Relaxed point defects in ZnMoN2 (P63/mmc)

Each is one defect in a periodic cell, named by the atoms that it adds and removes. Nearby atoms may have rearranged, and its site needn't be the most stable one. Unless it was free, the lattice is the bulk crystal's, which may come from another functional.

N in place of one Mo atom (Mo23N49Zn24, charge -1), loosely relaxed in r2SCAN:
96
Lattice="8.713 5.0305 0 0 10.0609 0 0 0 10.8089" pbc="T T T"
Zn 4.342 7.578 -0.001
N -0.001 1.96 1.267
N 1.642 9.146 1.35
Zn 0.031 0.019 1.439
N 2.871 1.691 1.402
N 7.05 4.13 1.356
N 4.316 4.217 1.432
N 1.449 4.291 1.408
N 2.924 6.716 1.418
N 5.814 6.702 1.397
N 4.382 9.236 1.408
N 7.239 9.318 1.394
N 5.767 11.76 1.418
N 8.709 11.83 1.433
Mo 1.444 2.619 2.64
Mo 7.255 7.666 2.644
Mo 4.296 2.535 2.695
Mo 5.773 5.026 2.709
Mo 2.891 5.068 2.702
Mo 1.494 7.592 2.712
Mo 4.371 7.563 2.693
Mo 2.917 10.052 2.702
Mo 5.79 10.101 2.69
Mo 8.686 10.148 2.69
Mo 7.193 12.616 2.716
N 8.076 5.745 3.181
N 8.616 6.773 3.917
N 2.838 1.705 3.955
N 1.424 4.22 3.974
N 4.32 4.209 3.983
N 2.924 6.709 3.985
N 5.793 6.752 3.991
N 1.531 9.204 4.009
N 4.38 9.236 3.98
N 7.242 9.283 3.97
N 5.752 11.74 3.978
N 8.7 11.796 3.993
N 7.13 14.166 4.059
Zn 0.04 9.813 5.248
Zn 1.533 2.444 5.401
Zn 0.013 4.972 5.377
Zn 2.921 4.998 5.398
Zn 5.829 4.991 5.408
Zn 1.485 7.499 5.388
Zn 4.363 7.505 5.389
Zn 7.24 7.501 5.398
Zn 2.883 9.976 5.388
Zn 5.787 10.002 5.392
Zn 4.383 12.536 5.391
Zn 7.253 12.465 5.409
N 0.03 3.32 6.749
N 2.94 3.324 6.793
N 1.485 5.836 6.788
N 4.381 5.833 6.797
N 7.303 5.822 6.772
N 2.944 8.34 6.804
N 0.029 8.352 6.806
N 5.827 8.358 6.797
N 1.469 10.859 6.782
N 4.379 10.866 6.793
N 7.28 10.864 6.792
N 5.822 13.364 6.8
Mo 1.48 2.482 8.062
Mo 0.029 5.002 8.07
Mo 2.931 4.998 8.095
Mo 5.836 4.996 8.074
Mo 1.483 7.511 8.085
Mo 4.391 7.506 8.092
Mo 7.288 7.507 8.057
Mo 0.027 10.029 8.114
Mo 2.931 10.028 8.076
Mo 5.836 10.029 8.094
Mo 4.379 12.538 8.092
Mo 7.287 12.54 8.087
N 0.026 3.338 9.324
N 7.276 5.846 9.324
N 0.026 8.343 9.345
N 1.488 10.878 9.331
N 2.922 3.323 9.387
N 1.472 5.839 9.378
N 4.389 5.836 9.385
N 2.944 8.347 9.363
N 5.849 8.349 9.38
N 4.377 10.867 9.387
N 7.292 10.87 9.38
N 5.824 13.378 9.361
Zn 1.434 2.399 10.725
Zn 7.293 7.423 10.718
Zn 4.399 2.549 10.807
Zn 0.007 5 10.791
Zn 2.911 5.054 10.802
Zn 5.919 5.054 10.758
Zn 1.4 7.652 10.783
Zn 2.819 10.076 10.769
Zn 5.822 10.092 10.795
Zn 7.356 12.713 10.785

N in place of one Mo atom (Mo23N49Zn24, charge -3), loosely relaxed in r2SCAN:
96
Lattice="8.713 5.0305 0 0 10.0609 0 0 0 10.8089" pbc="T T T"
N 8.71 6.998 1.204
N 4.321 4.122 1.402
N 1.476 4.209 1.386
N 5.855 6.614 1.419
N -0.001 6.724 1.375
N 2.95 6.66 1.398
N 1.623 9.114 1.375
N 4.394 9.155 1.403
N 7.242 9.241 1.388
N 2.861 11.645 1.414
N 5.774 11.691 1.386
N 7.1 14.146 1.38
Zn 0.007 0.057 1.524
Mo 1.406 2.553 2.67
Mo 5.774 4.91 2.708
Mo 2.917 4.997 2.673
Mo 0.004 5.057 2.66
Mo 1.492 7.489 2.691
Mo 4.419 7.47 2.691
Mo 7.309 7.586 2.674
Mo 2.946 9.943 2.704
Mo 5.806 10.031 2.675
Mo 4.304 12.503 2.686
Mo 7.227 12.524 2.693
N 0.015 0.899 3.474
N 1.473 4.22 3.95
N 4.306 4.118 3.974
N 2.961 6.625 3.967
N 5.868 6.649 3.99
N 0.002 6.681 3.983
N 1.66 9.037 4.043
N 4.422 9.156 3.98
N 7.252 9.254 3.952
N 2.852 11.679 3.98
N 5.762 11.661 3.971
N 7.083 14.075 4.041
N 0.002 2.089 4.111
Zn 0.023 9.646 5.011
Zn 0.018 4.945 5.348
Zn 1.56 2.465 5.436
Zn 2.968 4.985 5.381
Zn 5.914 4.992 5.405
Zn 1.52 7.429 5.375
Zn 4.344 7.512 5.376
Zn 7.183 7.505 5.446
Zn 2.852 10.016 5.401
Zn 5.784 10.016 5.382
Zn 4.407 12.545 5.375
Zn 7.228 12.465 5.379
N 1.439 0.853 6.787
N 2.906 3.377 6.792
N 5.773 3.36 6.804
N 1.457 5.884 6.776
N 4.352 5.886 6.789
N 7.259 5.887 6.797
N 2.928 8.385 6.803
N 5.796 8.406 6.796
N 8.703 8.43 6.787
N 4.347 10.915 6.787
N 7.241 10.913 6.777
N 8.704 13.459 6.766
Mo 1.44 2.545 8.073
Mo 4.341 2.529 8.092
Mo 2.893 5.057 8.09
Mo 5.796 5.058 8.082
Mo 8.706 5.061 8.09
Mo 1.444 7.573 8.065
Mo 4.355 7.56 8.095
Mo 7.253 7.575 8.08
Mo 2.897 10.083 8.076
Mo 5.801 10.087 8.092
Mo 8.703 10.1 8.066
Mo 7.25 12.601 8.067
N 1.451 0.867 9.329
N 7.25 5.895 9.334
N 8.708 8.448 9.333
N 8.704 13.431 9.325
N 2.892 3.371 9.389
N 5.795 3.368 9.367
N 1.444 5.903 9.376
N 4.356 5.885 9.39
N 2.903 8.397 9.367
N 5.806 8.402 9.395
N 4.341 10.915 9.389
N 7.257 10.93 9.377
Zn 1.431 2.476 10.736
Zn 7.274 7.494 10.738
Zn 4.398 2.539 10.802
Zn 2.924 5.062 10.79
Zn 5.992 5.068 10.778
Zn 4.303 7.571 10.806
Zn 1.351 7.68 10.763
Zn 2.718 10.103 10.769
Zn 5.777 10.08 10.793
Zn 8.708 10.055 10.782
Zn 7.328 12.697 10.768

N in place of one Mo atom (Mo23N49Zn24, charge -5), loosely relaxed in r2SCAN:
96
Lattice="8.713 5.0305 0 0 10.0609 0 0 0 10.8089" pbc="T T T"
Zn 1.487 2.399 0.038
Zn 2.9 4.997 0.003
Zn 4.337 7.519 0.015
Zn 7.255 7.463 0.017
Zn 1.457 7.559 0.016
Zn 2.866 10.015 0.013
Zn 5.784 10 0.027
Zn 4.406 12.565 0.01
Zn 0.022 4.968 0.052
Zn 8.678 14.837 0.52
N 7.042 13.998 1.154
N 1.592 9.177 1.338
N 2.89 1.69 1.417
N 1.461 4.207 1.403
N 4.34 4.202 1.391
N 0.026 6.703 1.405
N 2.946 6.708 1.397
N 5.808 6.771 1.364
N 4.392 9.232 1.429
N 7.268 9.281 1.438
N 5.764 11.684 1.409
N 8.622 6.791 1.482
N 7.959 5.834 2.333
Mo 5.863 5.003 2.605
Mo 4.347 2.528 2.696
Mo 0.025 5.087 2.725
Mo 2.935 5.064 2.687
Mo 1.492 7.544 2.696
Mo 4.399 7.555 2.702
Mo 2.944 10.08 2.715
Mo 5.807 10.09 2.727
Mo 7.251 12.543 2.672
Mo 1.494 2.592 2.769
Mo 7.312 7.686 2.774
N 4.384 4.221 3.945
Zn 0.073 0.1 3.969
N 2.934 1.698 4.016
N 7.117 4.11 3.999
N 1.523 4.288 4.007
N 2.957 6.708 3.986
N 5.844 6.694 3.995
N 0.021 6.753 3.998
N 4.397 9.223 4.015
N 7.264 9.32 4.042
N 5.797 11.751 4.01
N 1.642 9.144 4.073
N 0.083 2.04 4.24
Zn 4.422 2.566 5.371
Zn 0.022 4.999 5.417
Zn 2.941 5.09 5.387
Zn 5.963 5.068 5.364
Zn 4.336 7.597 5.39
Zn 1.376 7.681 5.417
Zn 2.781 10.102 5.433
Zn 5.812 10.101 5.412
Zn 7.345 12.72 5.389
Zn 1.488 2.488 5.505
Zn 7.308 7.445 5.484
N 2.886 3.344 6.813
N 1.432 5.857 6.828
N 4.347 5.859 6.798
N 2.91 8.361 6.839
N 5.817 8.367 6.821
N 4.34 10.871 6.812
N 7.263 10.881 6.831
N 5.787 13.396 6.801
N 7.248 5.865 6.861
N 8.704 8.408 6.912
N 1.458 10.898 6.883
N 8.706 13.397 6.852
Mo 2.891 5.018 8.106
Mo 5.792 5.014 8.087
Mo 1.441 7.529 8.12
Mo 4.353 7.524 8.108
Mo 7.249 7.531 8.149
Mo 2.894 10.046 8.131
Mo 5.797 10.047 8.115
Mo 4.337 12.554 8.091
Mo 7.249 12.56 8.1
Mo 8.704 15.079 8.111
Mo 1.441 2.502 8.157
Mo 8.704 10.054 8.155
N 5.761 13.382 9.341
N 2.912 3.341 9.415
N 4.351 5.843 9.395
N 7.246 5.841 9.397
N 1.457 5.862 9.428
N 2.921 8.35 9.392
N 5.791 8.373 9.416
N 1.439 10.881 9.425
N 4.346 10.884 9.412
N 7.24 10.885 9.423
N 8.709 13.402 9.392
N 8.708 8.366 9.476
Zn 5.843 4.995 10.745
Zn 7.241 12.45 10.764

N in place of one Mo atom (Mo23N49Zn24, charge -7), loosely relaxed in r2SCAN:
96
Lattice="8.713 5.0305 0 0 10.0609 0 0 0 10.8089" pbc="T T T"
Zn 0.062 4.923 0.029
Zn 5.996 5.017 0.003
Zn 2.971 5.06 0.014
Zn 7.369 7.386 0.004
Zn 4.347 7.551 0.011
Zn 5.817 9.988 0.014
Zn 4.48 12.577 0.028
N 0.176 1.969 1.221
N 7.098 13.959 1.221
Zn 8.704 5.038 1.253
N 5.784 6.722 1.32
N 1.628 9.123 1.344
N 4.354 4.156 1.396
N 1.529 4.25 1.407
N 0.045 6.677 1.407
N 2.96 6.684 1.405
N 4.407 9.189 1.404
N 7.292 9.245 1.394
N 5.799 11.645 1.406
N 2.955 11.716 1.408
Mo 1.538 2.567 2.701
Mo 5.829 4.936 2.698
Mo 0.045 5.042 2.699
Mo 2.952 5.032 2.7
N 7.555 5.703 2.698
Mo 1.516 7.498 2.701
Mo 4.411 7.515 2.699
Mo 7.352 7.579 2.699
Mo 2.98 10.032 2.7
Mo 5.835 10.021 2.699
Mo 4.373 12.533 2.699
Mo 7.26 12.478 2.7
N 1.53 4.249 3.992
N 4.358 4.154 4.005
N 0.046 6.679 3.991
N 2.964 6.68 3.995
N 4.411 9.187 3.996
N 7.295 9.243 4.006
N 5.8 11.645 3.994
N 2.954 11.715 3.991
Zn 0.005 0.004 4.124
N 5.784 6.722 4.071
N 1.638 9.117 4.06
N 0.178 1.968 4.18
N 7.104 13.959 4.177
Zn 1.561 2.472 5.444
Zn 0.072 4.915 5.372
Zn 5.998 5.014 5.396
Zn 2.975 5.055 5.385
Zn 7.365 7.39 5.396
Zn 4.344 7.555 5.388
Zn 1.368 7.65 5.409
Zn 5.827 9.99 5.385
Zn 2.778 10.081 5.409
Zn 7.351 12.506 5.443
Zn 4.491 12.573 5.371
N 1.436 0.85 6.849
N 2.862 3.372 6.803
N 5.74 3.367 6.842
N 1.418 5.89 6.8
N 4.316 5.882 6.815
N 7.218 5.891 6.848
N 2.894 8.388 6.82
N 5.778 8.409 6.814
N 8.665 8.436 6.844
N 4.32 10.916 6.799
N 7.223 10.924 6.802
N 8.692 13.42 6.849
Mo 1.406 2.533 8.106
Mo 4.3 2.532 8.104
Mo 5.752 5.049 8.104
Mo 8.686 5.044 8.106
Mo 2.856 5.051 8.104
Mo 1.417 7.56 8.105
Mo 4.325 7.564 8.103
Mo 7.214 7.579 8.105
Mo 2.875 10.081 8.104
Mo 5.765 10.089 8.102
Mo 8.668 10.099 8.105
Mo 7.221 12.603 8.105
N 1.438 0.85 9.364
N 2.866 3.372 9.407
N 5.739 3.364 9.369
N 1.419 5.89 9.408
N 4.317 5.883 9.392
N 7.22 5.89 9.361
N 2.895 8.387 9.385
N 5.776 8.409 9.391
N 8.667 8.437 9.37
N 4.321 10.915 9.407
N 7.222 10.922 9.407
N 8.693 13.418 9.364
Zn 1.557 2.487 10.768
Zn 1.367 7.654 10.803
Zn 2.772 10.08 10.802
Zn 7.336 12.499 10.771

N in place of one Mo atom (Mo23N49Zn24, charge -2, atomic moments summing to 0.9 μB), loosely relaxed in r2SCAN:
96
Lattice="8.713 5.0305 0 0 10.0609 0 0 0 10.8089" pbc="T T T"
N 8.711 6.99 1.207
N 4.329 4.128 1.407
N 1.473 4.213 1.385
N 5.856 6.613 1.421
N 2.956 6.66 1.403
N 1.622 9.096 1.369
N 4.39 9.158 1.406
N 7.242 9.244 1.388
N 2.858 11.641 1.418
N 5.766 11.691 1.397
N 8.71 11.776 1.389
N 7.096 14.13 1.372
Zn 0.005 0.048 1.507
Mo 1.399 2.556 2.671
Mo 5.779 4.922 2.71
Mo 2.914 4.995 2.672
Mo 0.002 5.06 2.662
Mo 1.527 7.499 2.691
Mo 4.423 7.475 2.691
Mo 7.319 7.587 2.674
Mo 2.945 9.954 2.706
Mo 5.805 10.026 2.675
Mo 4.299 12.507 2.685
Mo 7.195 12.533 2.691
N 0.02 0.893 3.482
N 4.312 4.126 3.966
N 1.47 4.225 3.951
N 2.966 6.625 3.965
N 5.869 6.648 3.987
N 0.001 6.706 3.967
N 1.664 9.021 4.046
N 4.417 9.158 3.977
N 7.252 9.257 3.952
N 2.852 11.676 3.979
N 5.756 11.663 3.963
N 7.077 14.064 4.043
N 0.004 2.084 4.115
Zn 0.022 9.644 5.033
Zn 1.559 2.468 5.442
Zn 0.02 4.946 5.356
Zn 2.97 4.983 5.387
Zn 5.913 4.992 5.413
Zn 1.524 7.422 5.39
Zn 4.347 7.514 5.385
Zn 2.851 10.015 5.41
Zn 5.781 10.016 5.39
Zn 4.403 12.546 5.381
Zn 7.23 12.458 5.388
Zn 7.184 7.51 5.452
N 1.439 0.851 6.786
N 2.906 3.377 6.791
N 5.773 3.359 6.8
N 1.457 5.881 6.777
N 4.351 5.887 6.789
N 7.259 5.886 6.794
N 2.93 8.385 6.802
N 5.798 8.405 6.796
N 8.704 8.429 6.789
N 4.348 10.915 6.785
N 7.242 10.91 6.777
N 8.705 13.458 6.765
Mo 1.441 2.542 8.073
Mo 4.34 2.53 8.091
Mo 2.895 5.056 8.09
Mo 5.796 5.055 8.081
Mo 8.704 5.061 8.09
Mo 1.445 7.573 8.064
Mo 4.355 7.562 8.096
Mo 7.255 7.573 8.08
Mo 2.898 10.084 8.077
Mo 5.8 10.086 8.092
Mo 8.705 10.097 8.067
Mo 7.25 12.602 8.064
N 1.45 0.865 9.33
N 7.25 5.894 9.333
N 8.709 8.445 9.333
N 8.704 13.432 9.321
N 2.892 3.37 9.392
N 5.794 3.366 9.366
N 1.444 5.903 9.377
N 4.356 5.886 9.392
N 2.903 8.398 9.367
N 5.808 8.402 9.396
N 4.344 10.917 9.389
N 7.258 10.931 9.377
Zn 1.427 2.475 10.729
Zn 7.277 7.496 10.733
Zn 1.349 7.673 10.746
Zn 7.332 12.694 10.749
Zn 4.393 2.541 10.795
Zn 2.923 5.059 10.783
Zn 5.986 5.067 10.769
Zn 4.306 7.574 10.797
Zn 2.72 10.1 10.762
Zn 5.777 10.08 10.786
Zn 8.708 10.058 10.776

N in place of one Mo atom (Mo23N49Zn24, charge -4, atomic moments summing to 0.9 μB), loosely relaxed in r2SCAN:
96
Lattice="8.713 5.0305 0 0 10.0609 0 0 0 10.8089" pbc="T T T"
N -0.001 1.972 1.188
N 4.329 4.125 1.401
N 1.48 4.205 1.385
N 5.857 6.617 1.415
N 0.004 6.709 1.372
N 2.953 6.662 1.393
N 1.613 9.114 1.372
N 4.397 9.153 1.391
N 7.242 9.238 1.385
N 2.864 11.654 1.403
N 5.77 11.689 1.375
N 7.112 14.142 1.378
Zn 0.009 0.066 1.5
Mo 1.403 2.546 2.679
Mo 5.782 4.913 2.709
Mo 0.007 5.045 2.658
Mo 2.918 4.999 2.67
Mo 1.491 7.476 2.692
Mo 4.421 7.47 2.689
Mo 7.317 7.586 2.678
Mo 2.964 9.945 2.705
Mo 5.804 10.031 2.671
Mo 4.302 12.505 2.683
Mo 7.228 12.502 2.69
N 0.009 0.93 3.447
N 4.308 4.119 3.972
N 1.48 4.221 3.952
N 2.966 6.622 3.968
N 5.869 6.648 3.988
N 0.004 6.67 3.979
N 4.428 9.154 3.988
N 7.249 9.257 3.951
N 2.847 11.681 3.981
N 5.758 11.657 3.977
N 8.711 7.137 4.124
N 1.667 9.023 4.071
N 7.074 14.059 4.062
Zn 0.021 9.644 4.962
Zn 0.019 4.944 5.345
Zn 1.558 2.464 5.435
Zn 2.973 4.984 5.377
Zn 5.917 4.991 5.404
Zn 1.525 7.432 5.375
Zn 4.337 7.518 5.374
Zn 7.179 7.504 5.447
Zn 2.845 10.016 5.398
Zn 5.779 10.016 5.38
Zn 4.409 12.544 5.369
Zn 7.227 12.465 5.377
N 1.438 0.854 6.79
N 2.903 3.379 6.792
N 5.769 3.362 6.81
N 1.456 5.887 6.776
N 4.353 5.888 6.789
N 7.256 5.886 6.801
N 2.928 8.385 6.812
N 5.797 8.405 6.797
N 8.704 8.434 6.787
N 4.343 10.917 6.786
N 7.241 10.916 6.778
N 8.701 13.458 6.772
Mo 1.438 2.546 8.075
Mo 4.336 2.532 8.092
Mo 2.894 5.06 8.09
Mo 5.795 5.055 8.086
Mo 8.703 5.06 8.091
Mo 1.442 7.576 8.069
Mo 4.353 7.563 8.098
Mo 7.255 7.575 8.081
Mo 2.895 10.085 8.08
Mo 5.797 10.089 8.09
Mo 8.704 10.101 8.066
Mo 7.247 12.604 8.07
N 1.451 0.866 9.333
N 7.248 5.895 9.337
N 8.707 8.45 9.331
N 8.702 13.43 9.33
N 2.889 3.374 9.392
N 5.792 3.368 9.373
N 1.443 5.903 9.378
N 4.355 5.887 9.392
N 2.902 8.399 9.369
N 5.807 8.404 9.394
N 4.339 10.919 9.384
N 7.255 10.93 9.378
Zn 1.44 2.478 10.739
Zn 7.268 7.501 10.741
Zn 2.928 5.059 10.793
Zn 5.995 5.062 10.788
Zn 4.303 7.571 10.808
Zn 1.354 7.682 10.773
Zn 2.715 10.1 10.781
Zn 5.769 10.08 10.792
Zn 8.708 10.053 10.785
Zn 4.397 12.596 10.806
Zn 7.327 12.69 10.776

N in place of one Mo atom (Mo23N49Zn24, charge -6, atomic moments summing to 0.9 μB), loosely relaxed in r2SCAN:
96
Lattice="8.713 5.0305 0 0 10.0609 0 0 0 10.8089" pbc="T T T"
Zn 0.062 4.927 0.021
Zn 5.994 5.015 0.003
Zn 2.973 5.055 0.008
Zn 7.368 7.39 0.003
Zn 4.355 7.548 0.007
Zn 5.824 9.991 0.007
Zn 4.475 12.574 0.021
N 0.179 1.974 1.245
N 7.097 13.957 1.245
N 5.783 6.723 1.326
N 1.648 9.112 1.331
Zn 0.015 10.057 1.287
N 4.347 4.156 1.396
N 1.52 4.261 1.411
N 0.042 6.694 1.411
N 2.96 6.685 1.41
N 4.407 9.188 1.409
N 7.288 9.251 1.394
N 2.936 11.707 1.413
N 5.785 11.65 1.409
Mo 1.511 2.584 2.7
Mo 5.819 4.939 2.701
Mo 2.947 5.037 2.699
Mo 0.035 5.056 2.698
N 7.554 5.704 2.7
Mo 1.523 7.499 2.7
Mo 4.408 7.517 2.701
Mo 7.345 7.587 2.7
Mo 2.982 10.018 2.7
Mo 5.827 10.027 2.699
Mo 4.355 12.535 2.698
Mo 7.239 12.49 2.7
N 4.35 4.153 4.003
N 1.521 4.26 3.985
N 0.044 6.694 3.987
N 2.961 6.682 3.992
N 4.41 9.189 3.992
N 7.291 9.25 4.004
N 5.787 11.65 3.987
N 2.937 11.706 3.984
N 5.783 6.723 4.068
N 1.653 9.109 4.07
Zn 0.019 10.053 4.106
N 0.182 1.971 4.156
N 7.1 13.954 4.159
Zn 0.071 4.923 5.377
Zn 2.979 5.048 5.39
Zn 5.997 5.013 5.399
Zn 7.37 7.39 5.398
Zn 4.353 7.549 5.393
Zn 1.379 7.642 5.421
Zn 5.833 9.99 5.391
Zn 2.789 10.074 5.422
Zn 7.362 12.512 5.45
Zn 4.484 12.569 5.377
Zn 1.561 2.457 5.45
N 1.436 0.85 6.848
N 2.865 3.371 6.802
N 5.745 3.368 6.839
N 1.418 5.888 6.799
N 4.319 5.882 6.815
N 7.221 5.891 6.845
N 2.895 8.387 6.822
N 5.778 8.408 6.814
N 8.668 8.43 6.838
N 4.321 10.917 6.799
N 7.224 10.923 6.802
N 8.693 13.421 6.849
Mo 1.409 2.532 8.105
Mo 4.304 2.532 8.104
Mo 8.686 5.045 8.106
Mo 2.857 5.051 8.103
Mo 5.756 5.051 8.105
Mo 1.418 7.557 8.104
Mo 4.322 7.564 8.104
Mo 7.215 7.578 8.105
Mo 2.874 10.081 8.104
Mo 5.765 10.088 8.103
Mo 8.671 10.095 8.104
Mo 7.222 12.601 8.106
N 1.438 0.849 9.364
N 2.867 3.372 9.406
N 5.745 3.366 9.373
N 1.419 5.887 9.409
N 4.318 5.882 9.392
N 7.222 5.89 9.365
N 2.897 8.386 9.383
N 5.777 8.408 9.392
N 8.669 8.431 9.373
N 4.322 10.915 9.408
N 7.225 10.92 9.406
N 8.694 13.42 9.363
Zn 1.556 2.469 10.761
Zn 1.376 7.646 10.788
Zn 2.784 10.075 10.787
Zn 7.35 12.512 10.762

Zn in place of one N atom (Mo24N47Zn25, charge +1, atomic moments summing to 1.8 μB), loosely relaxed in r2SCAN:
96
Lattice="8.713 5.0305 0 0 10.0609 0 0 0 10.8089" pbc="T T T"
Zn 3.028 5.147 0.009
Zn 5.846 5.071 0.002
Zn 1.459 7.418 0.009
Zn 4.223 7.641 0.011
Zn 8.693 9.999 0.002
Zn 2.789 10.127 -0.001
Zn 5.665 10.127 0.012
Zn 7.227 12.41 0.009
Zn 4.474 12.63 0.008
Zn 0.023 1.669 0.857
N 1.486 4.232 1.429
N 4.363 4.197 1.414
N 0.001 6.703 1.415
N 2.908 6.708 1.434
N 5.769 6.718 1.424
N 1.469 9.183 1.418
N 4.356 9.225 1.423
N 7.234 9.255 1.423
N 2.95 11.747 1.417
N 5.812 11.739 1.434
N 7.245 14.208 1.429
Mo 1.503 2.542 2.72
Mo 0.005 5.027 2.706
Mo 2.917 5.038 2.725
Mo 5.817 5.032 2.707
Mo 1.46 7.538 2.72
Mo 4.353 7.543 2.724
Mo 7.228 7.568 2.717
Mo 0.004 10.01 2.721
Mo 2.908 10.062 2.702
Mo 5.811 10.069 2.724
Mo 4.369 12.578 2.72
Mo 7.262 12.567 2.726
N 0.01 1.675 3.973
N 1.452 4.207 4.02
N 4.368 4.194 4
N 7.251 4.189 4.02
N 0.006 6.7 4
N 2.906 6.705 4.018
N 5.805 6.695 4.015
N 1.473 9.218 4.014
N 4.356 9.225 4.003
N 7.271 9.236 4.014
N 2.92 11.726 4.015
N 5.812 11.741 4.017
Zn 0.009 0.015 5.407
Zn 1.444 2.5 5.408
Zn 0.01 5.033 5.411
Zn 2.906 5.016 5.411
Zn 5.814 5.021 5.411
Zn 1.462 7.549 5.41
Zn 4.377 7.533 5.409
Zn 7.288 7.53 5.403
Zn 2.926 10.047 5.41
Zn 5.827 10.049 5.409
Zn 4.356 12.565 5.41
Zn 7.272 12.582 5.411
N 1.443 0.84 6.827
N 2.901 3.352 6.809
N 5.808 3.359 6.816
N 1.444 5.862 6.817
N 4.358 5.87 6.814
N 7.263 5.873 6.826
N 2.898 8.385 6.816
N 5.807 8.383 6.809
N 8.708 8.377 6.826
N 4.349 10.898 6.816
N 7.258 10.893 6.814
N 8.71 13.414 6.809
Mo 1.443 2.512 8.114
Mo 2.905 5.036 8.096
Mo 5.81 5.036 8.114
Mo 8.707 5.034 8.114
Mo 1.451 7.535 8.097
Mo 4.346 7.546 8.097
Mo 7.257 7.544 8.115
Mo 2.895 10.061 8.115
Mo 5.799 10.066 8.097
Mo 8.705 10.054 8.115
Mo 4.362 12.578 8.096
Mo 7.254 12.569 8.096
N 1.435 0.846 9.415
N 2.945 3.377 9.355
N 1.458 5.854 9.398
N 4.359 5.883 9.392
N 7.266 5.873 9.424
N 2.884 8.38 9.394
N 5.762 8.409 9.367
N 8.711 8.373 9.424
N 4.346 10.914 9.394
N 7.247 10.887 9.394
N 5.822 13.413 9.396
N 8.71 13.364 9.358
Zn 1.817 2.789 10.802
Zn 6.9 7.747 10.793
Zn 8.655 14.646 10.799

Zn in place of one N atom (Mo24N47Zn25, charge +3), loosely relaxed in r2SCAN:
96
Lattice="8.713 5.0305 0 0 10.0609 0 0 0 10.8089" pbc="T T T"
Zn 2.789 4.865 0.006
Zn 1.423 7.67 0.013
Zn 3.102 9.835 -0.001
Zn 5.926 9.897 0.01
Zn 7.29 12.702 0.013
Zn 8.707 8.064 0.531
N 1.434 4.22 1.443
N 4.347 4.226 1.444
N 7.277 4.276 1.41
N 1.442 9.31 1.407
N 4.37 9.252 1.443
N 8.712 11.787 1.449
N 2.934 1.714 1.5
N 2.881 6.739 1.451
N 5.781 6.754 1.506
N 7.273 9.252 1.452
N 5.832 11.774 1.452
Mo 0.006 0.049 2.71
Mo 1.475 2.562 2.737
Mo 4.376 2.568 2.734
Mo 0.001 5.07 2.746
Mo 2.904 5.075 2.727
Mo 5.824 5.08 2.726
Mo 1.45 7.591 2.718
Mo 4.342 7.594 2.737
Mo 7.233 7.603 2.748
Mo 2.899 10.107 2.723
Mo 5.81 10.109 2.728
Mo 7.264 12.626 2.72
N 0.002 1.719 3.992
N 2.906 1.721 4.026
N 1.452 4.224 4.027
N 4.362 4.242 4.005
N 7.282 4.242 4.003
N 2.89 6.744 4.014
N 5.805 6.748 4.035
N 1.43 9.271 3.998
N 4.348 9.27 4.009
N 7.259 9.259 4.032
N 5.822 11.785 4.016
N 8.712 11.783 4.004
Zn 0.003 0.036 5.407
Zn 1.447 2.529 5.419
Zn 4.358 2.538 5.418
Zn 5.804 5.047 5.417
Zn 0.005 5.059 5.435
Zn 2.905 5.052 5.422
Zn 1.454 7.573 5.414
Zn 4.364 7.569 5.419
Zn 7.277 7.55 5.425
Zn 2.92 10.081 5.415
Zn 5.818 10.077 5.423
Zn 7.265 12.598 5.418
N 2.909 3.361 6.815
N 1.45 5.862 6.827
N 4.353 5.864 6.822
N 7.261 5.86 6.802
N 2.9 8.375 6.812
N 5.804 8.39 6.817
N 8.71 8.388 6.816
N 1.45 10.89 6.8
N 4.358 10.896 6.817
N 7.258 10.893 6.83
N 5.81 13.41 6.817
N 8.711 13.395 6.817
Mo 1.443 2.516 8.087
Mo 0 5.019 8.115
Mo 2.902 5.027 8.112
Mo 5.812 5.022 8.095
Mo 1.449 7.531 8.106
Mo 4.359 7.539 8.098
Mo 7.266 7.542 8.09
Mo 2.899 10.05 8.092
Mo 5.804 10.057 8.113
Mo 4.352 12.569 8.097
Mo 7.26 12.562 8.108
Mo 8.711 15.075 8.085
N 2.92 3.345 9.38
N 7.272 5.835 9.363
N 1.467 5.871 9.408
N 4.37 5.856 9.402
N 0 8.378 9.404
N 2.901 8.368 9.384
N 5.792 8.377 9.381
N 8.712 8.361 9.381
N 1.441 10.865 9.356
N 4.339 10.887 9.4
N 7.247 10.897 9.408
N 5.811 13.397 9.388
Zn 2.044 2.112 10.675
Zn 6.659 7.144 10.676
Zn 0.003 0.052 10.78
Zn 5.613 4.805 10.807
Zn 0.002 5.438 10.759
Zn 4.106 7.344 10.806
Zn 4.602 12.371 10.806
